Relaxed structures from a DFT study of the aqueous cleavage of the Ge-Sn bond of GeH3-SnH3 (a cluster model of GeSn) by OH⁻; 3 further explicit waters

They can include metastable forms and fragments. Learned potentials proposed many of the starting structures.

The reactants' complex (1 Ge, 13 H, 4 O and 1 Sn atoms, charge -1, singlet), relaxed in B3LYP-D4 in a continuum of water:
19
pbc="F F F"
Ge -1.695 1.632 -1.238
Sn -2.069 -0.48 0.249
O 1.358 -0.951 -2.171
O 1.206 -2.193 1.94
O 2.193 -0.465 0.247
O 1.117 1.697 1.252
H -2.757 1.695 -2.358
H -0.305 1.624 -1.905
H -1.815 2.918 -0.396
H -3.746 -0.695 0.563
H -1.283 -0.315 1.768
H -1.486 -1.906 -0.505
H 1.699 -0.752 -1.231
H 0.314 -1.851 2.104
H 1.61 -1.529 1.284
H 3.158 -0.419 0.298
H 0.697 -0.263 -2.337
H 0.257 1.391 1.577
H 1.548 0.863 0.86

The products' complex (1 Ge, 13 H, 4 O and 1 Sn atoms, charge -1, singlet), relaxed in B3LYP-D4 in a continuum of water:
19
pbc="F F F"
Ge 1.372 1.415 0.546
Sn -2.739 0.89 -0.774
O 1.059 -0.291 0.182
O 0.515 -0.934 -2.286
O 3.028 -1.946 0.645
O -0.686 -1.52 1.688
H 1.416 2.244 -0.762
H 2.735 1.559 1.274
H 0.258 1.983 1.461
H -1.495 1.954 -1.265
H -2.525 -0.639 -1.515
H -2.709 0.709 0.929
H -0.449 -0.864 -2.355
H -4.259 1.53 -1.242
H 0.717 -0.664 -1.329
H 3.019 -2.106 1.6
H 2.273 -1.288 0.487
H -0.023 -1.019 1.108
H -1.506 -1.011 1.606

An intermediate (1 Ge, 13 H, 4 O and 1 Sn atoms, charge -1, singlet), relaxed in B3LYP-D4 in a continuum of water:
19
pbc="F F F"
Ge 0.059 -0.949 2.627
Sn 2.566 0.379 -0.812
O -1.281 -0.531 1.463
O -0.965 1.843 0.149
O -1.222 -1.909 -0.904
O -0.996 0.461 -2.269
H 0.983 0.277 2.694
H 0.78 -2.193 2.088
H -0.626 -1.211 3.978
H 1.72 0.61 -2.406
H 1.744 1.854 -0.142
H 3.943 1.402 -1.392
H -1.172 -1.103 -1.479
H -1.088 1.024 0.694
H 0.007 1.951 0.104
H -2.07 -2.324 -1.124
H -1.266 -1.106 0.656
H -1.079 1.024 -1.461
H -0.036 0.501 -2.463
